Relaxed crystal structures

Lu2Ti2O7 (Fd-3m), relaxed in r2SCANh:
{"group": "Fd-3m", "origin": 2, "cell": {"a": 9.981}, "sites": [["Lu", "16c", 0, 0, 0], ["Ti", "16d", 0.5, 0.5, 0.5], ["O", "8a", 0.125, 0.125, 0.125], ["O", "48f", 0.4183, 0.125, 0.125]]}
